Relaxed point defects in SbMgNa2Br (P-3m1)

Each is one defect in a periodic cell, named by the atoms that it adds and removes. Nearby atoms may have rearranged, and its site needn't be the most stable one. Unless it was free, the lattice is the bulk crystal's, which may come from another functional.

One interstitial H atom (Br12HMg12Na24Sb12, charge +1), relaxed in r2SCAN:
61
Lattice="4.8739 8.4419 0 12.1849 -4.221 0 -4.8739 0 -13.8703" pbc="T T T"
Mg -2.457 1.416 -12.862
Mg 7.275 1.449 -12.862
Mg 2.424 1.466 -12.877
Mg -0.008 5.635 -12.865
Mg 4.815 5.62 -12.872
Mg 4.903 -2.818 -12.822
Sb 2.444 -1.398 -12.046
Sb 7.3 -1.382 -11.99
Sb -0.023 2.837 -12.007
Sb 4.858 2.827 -12.007
Sb 9.728 2.837 -11.988
Sb 2.422 7.043 -11.993
Na -0.01 0.031 -10.778
Na 7.272 4.255 -10.761
Na 4.87 0.015 -10.732
Na 9.723 0.039 -10.731
Na 2.43 4.22 -10.739
Na 12.193 4.215 -10.717
Br 9.771 -2.829 -8.483
Na 2.386 -1.369 -8.484
Br 2.411 1.444 -8.52
Br 12.135 1.483 -8.455
Na 4.904 2.764 -8.46
Na -0.021 2.886 -8.491
Br 4.88 5.573 -8.499
Na 2.443 7.016 -8.477
Na 7.322 -1.442 -8.392
Br 7.321 1.348 -8.409
Na 9.691 2.871 -8.444
Br 9.706 5.702 -8.434
Na 9.867 -2.864 -5.583
Na 2.408 1.483 -5.604
Na 4.876 5.527 -5.583
Br 2.344 -1.33 -5.483
Na 12.145 1.496 -5.499
Br 4.9 2.735 -5.47
Br 0.016 2.905 -5.501
Br 9.697 2.9 -5.46
Na 9.711 5.714 -5.475
Br 2.486 6.991 -5.492
Br 7.415 -1.52 -5.378
Na 7.351 1.332 -5.441
Na 0.2 -0.18 -3.433
Na 4.76 0.096 -3.217
Na 2.397 4.244 -3.234
Na 7.254 4.225 -3.208
Na 12.128 4.296 -3.178
Na 9.715 -0.021 -3.119
H 8.399 -2.226 -2.147
Sb 10.001 -2.959 -1.926
Sb 2.348 1.435 -1.893
Sb 7.264 1.435 -1.921
Sb 12.136 1.468 -1.921
Sb 4.837 5.629 -1.895
Sb 9.657 5.67 -1.925
Mg 12.277 -1.254 -0.962
Mg 14.591 2.679 -0.978
Mg 4.813 2.841 -1.015
Mg 9.707 2.85 -1.016
Mg 7.239 7.067 -0.992
Mg 6.936 -1.2 -0.937

One interstitial H atom (Br12HMg12Na24Sb12, atomic moments summing to 0.4 μB), loosely relaxed in r2SCAN:
61
Lattice="4.8739 8.4419 0 12.1849 -4.221 0 -4.8739 0 -13.8703" pbc="T T T"
Mg 4.917 -2.835 -12.955
Mg -2.438 1.424 -12.867
Mg 7.286 1.422 -12.908
Mg 2.42 1.458 -12.898
Mg -0.022 5.634 -12.867
Mg 4.809 5.622 -12.902
Sb 2.439 -1.404 -12.091
Sb 7.314 -1.394 -12.003
Sb -0.014 2.838 -11.979
Sb 4.856 2.818 -12.019
Sb 9.721 2.825 -11.998
Sb 2.416 7.047 -11.978
Na 0.011 0.019 -10.796
Na 4.863 -0.024 -10.795
Na 7.274 4.264 -10.815
Na 9.722 0.034 -10.728
Na 2.437 4.217 -10.745
Na 12.162 4.225 -10.747
Na 2.383 -1.372 -8.495
Br 2.425 1.432 -8.506
Na 4.911 2.764 -8.509
Na -0.014 2.88 -8.494
Na 9.686 2.882 -8.455
Br 4.878 5.579 -8.497
Na 2.423 7.018 -8.494
Br 9.785 -2.836 -8.429
Na 7.342 -1.455 -8.418
Br 7.327 1.338 -8.42
Br 12.118 1.479 -8.429
Br 9.705 5.717 -8.431
Na 2.435 1.486 -5.568
Br 2.34 -1.336 -5.491
Br 4.928 2.743 -5.509
Br 0.053 2.907 -5.526
Br 9.654 2.924 -5.502
Na 4.845 5.54 -5.548
Br 2.459 6.951 -5.531
Na 9.878 -2.886 -5.449
Br 7.392 -1.506 -5.414
Na 7.376 1.325 -5.413
Na 12.083 1.515 -5.381
Na 9.718 5.701 -5.415
Na 0.299 -0.18 -3.373
Na 4.803 0.081 -3.218
Na 2.379 4.246 -3.221
Na 7.21 4.232 -3.222
Na 12.235 4.476 -2.954
Na 9.584 -0.19 -2.898
H 8.221 -1.937 -2.143
Sb 10.158 -3.062 -1.967
Sb 2.453 1.442 -1.888
Sb 12.118 1.45 -1.939
Sb 7.236 1.506 -1.922
Sb 4.829 5.603 -1.89
Sb 9.573 5.658 -1.93
Mg 9.694 2.847 -1.053
Mg 12.281 -1.363 -1.014
Mg 6.91 -1.188 -1.015
Mg 14.621 2.711 -1.018
Mg 4.85 2.851 -1.009
Mg 7.227 7.06 -0.988

One interstitial H atom (Br24HMg24Na48Sb24, charge -1), relaxed in r2SCAN:
121
Lattice="0 0 13.8703 14.6218 8.4419 0 0 16.8838 0" pbc="T T T"
Mg 9.719 5.648 0.929
Mg 7.284 9.841 0.942
Mg 0.013 14.112 0.932
Mg 4.864 14.111 0.949
Mg 12.192 18.283 0.931
Mg 2.427 9.892 0.989
Mg 12.163 9.85 1.016
Mg 9.782 14.075 0.962
Mg 7.335 18.281 1.012
Mg 2.444 1.445 1.13
Mg 0.03 5.622 1.119
Mg 4.847 5.627 1.117
Sb 12.155 7.035 1.837
Sb 4.853 11.306 1.835
Sb 9.774 19.699 1.827
Sb 14.613 19.754 1.827
Sb 7.309 7.058 1.892
Sb 9.712 11.244 1.856
Sb 2.445 15.486 1.898
Sb 7.355 15.467 1.86
Sb 12.192 15.49 1.9
Sb 2.44 7.093 1.995
Sb 14.589 11.246 2.012
Sb 4.917 19.682 2.011
Na 7.285 12.658 2.939
Na 12.169 21.126 2.932
Na 4.914 8.547 3.134
Na 12.092 12.671 3.138
Na 14.586 16.995 3.092
Na 7.41 21.14 3.087
Na 14.585 25.241 3.127
Na 9.737 8.438 3.173
Na 2.417 12.691 3.175
Na 4.936 16.791 3.169
Na 9.773 16.917 3.177
Na 2.442 4.24 3.451
Br 4.649 5.527 5.44
Br 11.918 9.702 5.396
Br 2.406 10.186 5.405
Na 9.558 11.215 5.407
Na 4.899 11.473 5.412
Na 7.482 15.323 5.405
Br 7.592 18.116 5.408
Br 12.284 18.165 5.444
Na 5.114 19.608 5.431
Na 9.896 19.692 5.417
Na 14.521 19.894 5.37
Na 12.07 23.78 5.412
Br 2.471 1.683 5.47
Br 0.246 5.493 5.466
Br 9.554 5.602 5.463
Na 7.08 6.941 5.468
Na 2.437 7.296 5.465
Br 7.122 9.752 5.466
Na 14.441 11.13 5.462
Br 9.998 13.99 5.475
Br 0.064 14.287 5.468
Br 4.859 14.316 5.476
Na 12.449 15.361 5.471
Na 2.453 15.764 5.526
Br 14.481 19.931 8.34
Na 2.455 2.069 8.403
Na 0.568 5.28 8.403
Na 4.297 5.31 8.362
Br 6.923 6.85 8.421
Br 2.429 7.538 8.398
Na 11.825 9.664 8.35
Na 2.378 10.257 8.401
Br 14.202 10.979 8.398
Br 9.494 11.209 8.37
Br 4.906 11.499 8.368
Br 7.513 15.279 8.369
Br 12.583 15.273 8.435
Na 7.669 18.081 8.397
Br 5.332 19.475 8.383
Br 9.967 19.696 8.372
Br 12.037 23.753 8.367
Na 9.512 5.618 8.468
Na 7.116 9.704 8.466
Na 10.019 14.005 8.47
Na 0.072 14.298 8.476
Na 4.841 14.315 8.47
Br 2.457 15.907 8.457
Na 12.307 18.114 8.464
H 2.446 4.225 8.75
Na 12.184 21.124 10.526
Na 0.066 0.219 10.63
Na 7.11 4.195 10.62
Na 0.117 8.291 10.617
Na 4.742 8.291 10.623
Na 7.337 12.679 10.57
Na 4.797 17.081 10.643
Na 12.377 12.625 10.67
Na 9.714 8.455 10.842
Na 2.453 4.227 10.893
Na 2.465 12.718 10.864
Na 9.771 16.862 10.88
Sb 9.698 5.611 11.91
Sb 7.248 9.841 11.922
Sb 9.81 14.035 11.941
Sb 4.899 14.149 11.93
Sb 12.238 18.279 11.913
Sb 14.619 22.591 11.911
Sb 2.432 9.877 11.979
Sb 12.171 9.852 12.009
Sb 7.322 18.288 11.999
Sb 2.44 1.462 12.127
Sb 0.043 5.613 12.116
Sb 4.843 5.621 12.116
Mg 12.172 7.037 12.801
Mg 4.876 11.29 12.804
Mg 9.729 11.255 12.825
Mg 7.339 15.471 12.828
Mg 9.765 19.71 12.797
Mg 14.613 19.735 12.79
Mg 7.255 7.02 12.859
Mg 12.254 15.455 12.87
Mg 2.445 15.559 12.87
Mg 2.44 7.061 12.974
Mg 14.619 11.259 12.991
Mg 4.891 19.703 12.988
